Relaxed surfaces of Ti2Si (I4/mcm)

Miller indices refer to the conventional cell with roughly a = 6.1 Å, c = 4.9 Å. A slab's termination, or an adsorbate's site, needn't be the most stable one. Unless it was free, the lattice is the bulk crystal's, which may come from another functional.

A (101) slab (8 Si and 16 Ti atoms), relaxed in PBEsol:
24
Lattice="4.952 0 0 1.2139 4.8009 0 0 0 28.8015" pbc="T T F"
Ti 4.249 4.397 7.507
Si 0.591 0.449 7.602
Ti 1.914 2.643 8.207
Ti 4.279 2.12 9.248
Si 5.613 4.346 9.635
Ti 1.924 0.264 9.934
Ti 1.875 2.631 11.172
Si 4.357 3.383 11.537
Ti 4.458 0.793 11.921
Ti 1.81 0.221 13.076
Si 3.134 2.44 13.448
Ti 5.613 3.185 13.812
Ti 4.388 0.746 14.989
Si 1.914 1.49 15.354
Ti 3.238 3.71 15.725
Ti 5.542 3.137 16.881
Si 0.691 0.548 17.264
Ti 3.173 1.299 17.63
Ti 3.125 3.666 18.867
Si 5.601 4.386 19.167
Ti 0.77 1.811 19.554
Ti 3.134 1.288 20.594
Si 4.458 3.482 21.199
Ti 2.014 4.335 21.295

A (211) slab (10 Si and 20 Ti atoms), relaxed in PBEsol:
30
Lattice="4.952 0 0 1.3103 7.7038 0 0 0 25.4068" pbc="T T F"
Si 2.03 6.741 7.311
Ti 4.413 3.431 7.713
Ti 1.883 1.387 7.908
Ti 4.408 6.37 8.1
Si 4.379 0.869 8.432
Ti 1.854 4.424 8.377
Si 3.145 2.639 9.755
Ti 2.028 6.86 9.965
Ti 4.409 4.871 10.241
Ti 0.663 2.198 10.376
Ti 3.043 0.217 10.647
Si 1.932 4.418 10.947
Si 5.654 6.184 12.123
Ti 3.247 2.68 12.354
Ti 0.661 0.706 12.589
Ti 3.173 5.726 12.818
Ti 5.539 3.752 13.053
Si 3.132 0.248 13.284
Si 1.903 2.014 14.46
Ti 5.743 6.215 14.76
Ti 3.172 4.234 15.031
Ti 4.378 1.561 15.166
Ti 3.117 7.276 15.442
Si 0.689 3.793 15.651
Ti 1.98 2.008 17.03
Si 4.408 5.563 16.975
Ti 4.378 0.062 17.307
Ti 1.951 5.046 17.499
Ti 4.374 3.001 17.693
Si 3.115 7.395 18.096

A (112) slab (10 Si and 20 Ti atoms), relaxed in PBEsol:
30
Lattice="4.952 0 0 0 8.6048 0 0 0 24.5266" pbc="T T F"
Ti 1.897 2.151 7.619
Si 0.561 0.001 7.851
Si 0.561 4.301 7.851
Ti 3.028 5.04 8.134
Ti 3.028 7.867 8.134
Ti 4.292 2.151 8.763
Ti 0.691 6.454 9.31
Ti 1.899 0.814 10.096
Ti 1.899 3.488 10.096
Si 4.389 4.323 10.145
Si 4.389 8.584 10.145
Ti 2.997 6.454 10.73
Ti 4.453 2.151 11.603
Si 3.131 4.319 12.263
Ti 0.655 5.156 12.263
Ti 0.655 7.752 12.263
Si 3.131 8.589 12.263
Ti 1.809 2.151 12.923
Ti 3.265 6.454 13.797
Ti 4.363 0.814 14.431
Ti 4.363 3.488 14.431
Si 1.874 4.323 14.381
Si 1.874 8.584 14.381
Ti 0.619 6.454 15.216
Ti 1.97 2.151 15.763
Ti 3.234 5.04 16.393
Ti 3.234 7.867 16.393
Si 0.749 0.001 16.675
Si 0.749 4.301 16.675
Ti 4.365 2.151 16.907

A (110) slab (8 Si and 16 Ti atoms), relaxed in PBEsol with the first 12 atoms held:
24
Lattice="4.9035 0 0 2.4517 4.3024 0 0 0 30.5907" pbc="T T F"
Ti 2.452 0.832 11.652
Ti 2.452 3.47 11.652
Ti 4.903 2.151 12.971
Si 1.226 0 13.804
Si 3.678 0 13.804
Ti 2.452 2.151 14.636
Ti 4.903 0.832 15.955
Ti 4.903 3.47 15.955
Ti 2.452 2.151 17.274
Si 1.226 0 18.106
Si 3.678 0 18.106
Ti 4.903 2.151 18.938
Ti 4.903 0.844 7.454
Ti 4.903 3.458 7.454
Ti 2.452 2.151 8.556
Si 1.226 0 9.514
Si 3.678 0 9.514
Ti 4.903 2.151 10.274
Ti 2.452 0.823 20.273
Ti 2.452 3.48 20.273
Ti 4.903 2.151 21.56
Si 1.226 0 22.426
Si 3.678 0 22.426
Ti 2.452 2.151 23.023

A (001) slab (10 Si and 20 Ti atoms), relaxed in PBEsol:
30
Lattice="6.0845 0 0 0 6.0845 0 0 0 26.9587" pbc="T T F"
Si 0 0 7.408
Ti 2.085 0.958 8.667
Ti 5.126 2.085 8.667
Ti 0.958 3.999 8.667
Ti 3.999 5.126 8.667
Si 3.042 3.042 9.747
Si 0 0 9.796
Ti 3.987 0.945 10.988
Ti 0.945 2.098 10.988
Ti 5.14 3.987 10.988
Ti 2.098 5.14 10.988
Si 3.042 3.042 12.242
Si 0 0 12.259
Ti 2.119 0.931 13.479
Ti 5.154 2.119 13.479
Ti 0.931 3.966 13.479
Ti 3.966 5.154 13.479
Si 0 0 14.699
Si 3.042 3.042 14.716
Ti 3.987 0.945 15.971
Ti 0.945 2.098 15.971
Ti 5.14 3.987 15.971
Ti 2.098 5.14 15.971
Si 0 0 17.163
Si 3.042 3.042 17.212
Ti 2.085 0.958 18.292
Ti 5.126 2.085 18.292
Ti 0.958 3.999 18.292
Ti 3.999 5.126 18.292
Si 0 0 19.551

A (312) slab (14 Si and 28 Ti atoms), relaxed in PBEsol:
42
Lattice="4.952 0 0 0.0965 12.1097 0 0 0 24.953" pbc="T T F"
Ti 3.044 3.029 7.503
Ti 0.722 4.919 7.64
Si 0.584 2.283 7.85
Si 3.245 8.272 7.883
Ti 3.105 5.773 8.474
Ti 0.677 7.766 8.574
Ti 4.411 10.465 8.9
Ti 1.905 0.412 9.11
Si 1.958 9.861 9.325
Si 4.402 3.776 9.498
Ti 4.254 1.23 9.919
Ti 1.921 3.217 9.994
Ti 0.685 5.886 10.387
Ti 3.254 7.893 10.509
Si 3.166 5.307 10.995
Si 0.709 11.336 10.976
Ti 0.626 8.79 11.364
Ti 3.179 10.772 11.507
Ti 1.867 1.324 11.875
Ti 4.458 3.316 12.04
Si 4.338 0.736 12.473
Si 1.924 6.818 12.48
Ti 1.805 4.238 12.913
Ti 4.396 6.229 13.078
Ti 3.18 8.891 13.446
Ti 0.78 10.873 13.589
Si 3.096 2.246 13.958
Si 0.698 8.327 13.977
Ti 3.104 11.77 14.444
Ti 0.625 1.668 14.566
Ti 4.341 4.337 14.959
Ti 2.008 6.323 15.034
Si 1.86 3.778 15.455
Si 4.401 9.802 15.628
Ti 4.358 7.142 15.843
Ti 1.948 9.198 16.053
Ti 0.73 11.898 16.379
Ti 3.157 1.78 16.479
Si 0.726 5.27 17.103
Si 3.114 11.392 17.07
Ti 0.588 2.634 17.313
Ti 3.219 4.524 17.45

A (332) slab (18 Si and 36 Ti atoms), relaxed in PBEsol:
54
Lattice="8.5212 0 0 0 8.6048 0 0 0 24.8021" pbc="T T F"
Si 7.517 4.339 7.38
Ti 5.972 6.454 7.445
Si 7.517 8.568 7.38
Ti 3.026 5.186 7.601
Ti 3.026 7.721 7.601
Ti 0.33 6.454 7.714
Si 5.314 0.044 8.571
Ti 3.728 2.151 8.641
Si 5.314 4.258 8.571
Ti 1.025 0.742 8.729
Ti 6.82 2.151 8.729
Ti 1.025 3.56 8.729
Ti 7.432 5.122 9.912
Ti 1.729 6.454 9.88
Ti 7.432 7.785 9.912
Si 3.195 0.007 9.954
Si 3.195 4.295 9.954
Ti 4.648 6.454 9.95
Ti 8.101 2.151 11.049
Ti 5.337 0.842 11.111
Ti 5.337 3.461 11.111
Si 1.063 0.003 11.206
Ti 2.549 2.151 11.246
Si 1.063 4.299 11.206
Ti 6.001 6.454 12.267
Si 7.463 0.008 12.401
Si 7.463 4.295 12.401
Ti 3.202 5.145 12.401
Ti 3.202 7.762 12.401
Ti 0.404 6.454 12.535
Si 5.342 0.003 13.596
Ti 3.856 2.151 13.556
Si 5.342 4.299 13.596
Ti 1.068 0.842 13.692
Ti 1.068 3.461 13.692
Ti 6.825 2.151 13.754
Si 3.21 0.007 14.848
Si 3.21 4.295 14.848
Ti 7.494 5.122 14.891
Ti 1.757 6.454 14.852
Ti 4.676 6.454 14.922
Ti 7.494 7.785 14.891
Ti 5.38 0.742 16.073
Ti 8.106 2.151 16.073
Ti 5.38 3.56 16.073
Si 1.091 0.044 16.231
Ti 2.677 2.151 16.161
Si 1.091 4.258 16.231
Ti 6.075 6.454 17.088
Ti 3.379 5.186 17.201
Ti 3.379 7.721 17.201
Si 7.409 4.339 17.422
Ti 0.433 6.454 17.357
Si 7.409 8.568 17.422

A (111) slab (28 Si and 56 Ti atoms), relaxed in PBEsol:
84
Lattice="8.6048 0 0 0 13.0468 0 0 0 26.0191" pbc="T T F"
Ti 5.155 1.579 7.552
Ti 7.752 1.579 7.552
Si 4.335 12.154 8.027
Si 8.573 12.154 8.027
Ti 6.454 4.123 8.121
Si 4.33 5.481 8.063
Si 8.577 5.481 8.063
Ti 2.151 10.858 8.215
Ti 2.151 0.554 8.401
Ti 6.454 6.968 8.39
Ti 0.752 3.239 9.01
Ti 3.551 3.239 9.01
Ti 5.107 9.863 9.076
Ti 7.8 9.863 9.076
Ti 2.151 5.917 9.524
Ti 6.454 12.509 9.49
Si 0.043 7.429 9.626
Si 4.26 7.429 9.626
Si 0.012 0.874 9.804
Si 4.29 0.874 9.804
Ti 6.454 2.338 9.997
Ti 2.151 8.946 10.099
Ti 5.129 5.11 10.566
Ti 7.778 5.11 10.566
Ti 0.81 11.579 10.563
Ti 3.492 11.579 10.563
Ti 6.454 7.808 11.101
Ti 2.151 1.309 11.211
Si 4.308 2.752 11.417
Si 8.599 2.752 11.417
Si 4.331 9.256 11.441
Si 8.576 9.256 11.441
Ti 6.454 10.755 11.538
Ti 2.151 4.225 11.557
Ti 0.84 6.93 12.126
Ti 3.463 6.93 12.126
Ti 5.147 0.424 12.209
Ti 7.761 0.424 12.209
Ti 6.454 3.136 12.836
Ti 2.151 9.64 12.838
Si 0.004 4.619 13.004
Si 4.298 4.619 13.004
Si 4.307 11.119 13.016
Si 8.601 11.119 13.016
Ti 6.454 6.098 13.181
Ti 2.151 12.602 13.183
Ti 0.844 2.267 13.81
Ti 3.458 2.267 13.81
Ti 5.142 8.808 13.893
Ti 7.765 8.808 13.893
Ti 2.151 4.983 14.481
Ti 6.454 11.513 14.462
Si 0.029 6.482 14.578
Si 4.274 6.482 14.578
Si 0.006 12.986 14.602
Si 4.296 12.986 14.602
Ti 6.454 1.382 14.808
Ti 2.151 7.93 14.918
Ti 5.113 4.159 15.456
Ti 7.795 4.159 15.456
Ti 0.827 10.628 15.453
Ti 3.476 10.628 15.453
Ti 6.454 6.792 15.92
Ti 2.151 0.353 16.022
Si 4.315 1.817 16.215
Si 8.593 1.817 16.215
Si 4.345 8.309 16.393
Si 8.562 8.309 16.393
Ti 2.151 3.229 16.529
Ti 6.454 9.82 16.495
Ti 0.804 5.875 16.943
Ti 3.498 5.875 16.943
Ti 5.054 12.499 17.009
Ti 7.853 12.499 17.009
Ti 6.454 2.137 17.618
Ti 2.151 8.77 17.629
Ti 6.454 4.88 17.804
Ti 2.151 11.615 17.898
Si 0.032 3.584 17.992
Si 4.27 3.584 17.992
Si 0.028 10.257 17.957
Si 4.275 10.257 17.957
Ti 0.852 1.113 18.467
Ti 3.45 1.113 18.467

A (321) slab (14 Si and 28 Ti atoms), relaxed in PBEsol with the first 15 atoms held:
42
Lattice="4.952 0 0 -1.1174 11.4869 0 0 0 25.7155" pbc="T T F"
Ti 4.229 0.424 11.031
Si 1.917 6.549 11.185
Ti 3.179 8.836 11.211
Ti -0.559 6.237 11.957
Si 0.703 8.524 11.983
Ti 4.461 3.163 12.137
Ti 1.801 4.374 12.626
Ti 1.869 1.299 12.807
Si -0.51 10.499 12.781
Si 4.345 0.988 13.578
Ti 1.966 10.188 13.552
Ti 2.033 7.113 13.733
Ti -0.627 8.324 14.222
Si 3.131 2.963 14.376
Ti 4.393 5.249 14.402
Ti 0.663 2.867 7.534
Ti 3.086 1.046 8.042
Ti 3.008 3.918 7.956
Si 0.815 10.078 7.965
Si 0.622 0.577 8.717
Ti 3.191 9.844 8.806
Ti 3.227 6.821 9.022
Ti 0.654 4.913 9.542
Ti 0.656 8.015 9.461
Si 4.348 2.595 9.654
Ti 1.863 2.309 10.312
Si 3.134 4.592 10.401
Ti 0.811 10.713 10.542
Ti 0.647 2.685 15.109
Si 1.913 4.958 15.126
Ti -0.452 11.06 15.37
Ti 2.967 0.794 15.808
Si 0.716 6.919 16.012
Ti 1.928 9.237 16.048
Ti 3.204 6.511 16.69
Ti 3.198 3.548 16.849
Si -0.557 8.876 16.822
Ti 0.653 4.612 17.294
Ti 0.607 1.668 17.513
Si 3.141 10.939 17.62
Ti 0.682 10.751 18.156
Si 3.001 1.531 18.366

A (201) slab (16 Si and 32 Ti atoms), relaxed in PBEsol:
48
Lattice="6.0845 0 0 0 11.5411 0 0 0 24.0404" pbc="T T F"
Si 6.069 1.121 7.445
Si 3.058 6.892 7.445
Ti 0.943 5.259 7.511
Ti 2.099 11.03 7.511
Ti 2.044 2.523 7.771
Ti 0.998 8.294 7.771
Ti 5.201 3.159 8.712
Si 3.113 4.747 8.681
Ti 3.926 8.93 8.712
Si 6.014 10.517 8.681
Ti 3.935 0.509 8.993
Ti 5.192 6.28 8.993
Ti 0.943 1.099 9.915
Ti 2.1 6.869 9.915
Si 3.045 2.664 10.098
Si 6.082 8.435 10.098
Ti 0.971 4.205 10.209
Ti 2.071 9.976 10.209
Ti 3.982 4.789 11.214
Ti 5.145 10.56 11.214
Si 3.04 0.573 11.399
Si 0.003 6.344 11.399
Ti 5.157 2.1 11.493
Ti 3.97 7.87 11.493
Ti 2.115 2.712 12.548
Ti 0.927 8.483 12.548
Si 6.082 4.239 12.641
Si 3.045 10.009 12.641
Ti 0.939 0.022 12.826
Ti 2.103 5.793 12.826
Ti 4.014 0.606 13.832
Ti 5.113 6.377 13.832
Si 0.003 2.147 13.942
Si 3.04 7.918 13.942
Ti 3.985 3.713 14.125
Ti 5.142 9.484 14.125
Ti 0.893 4.302 15.047
Ti 2.15 10.073 15.047
Ti 2.159 1.652 15.328
Ti 0.884 7.423 15.328
Si 0.07 0.065 15.359
Si 2.972 5.836 15.359
Ti 5.086 2.289 16.269
Ti 4.04 8.059 16.269
Ti 5.141 5.323 16.53
Ti 3.985 11.094 16.53
Si 3.026 3.691 16.596
Si 0.016 9.461 16.596
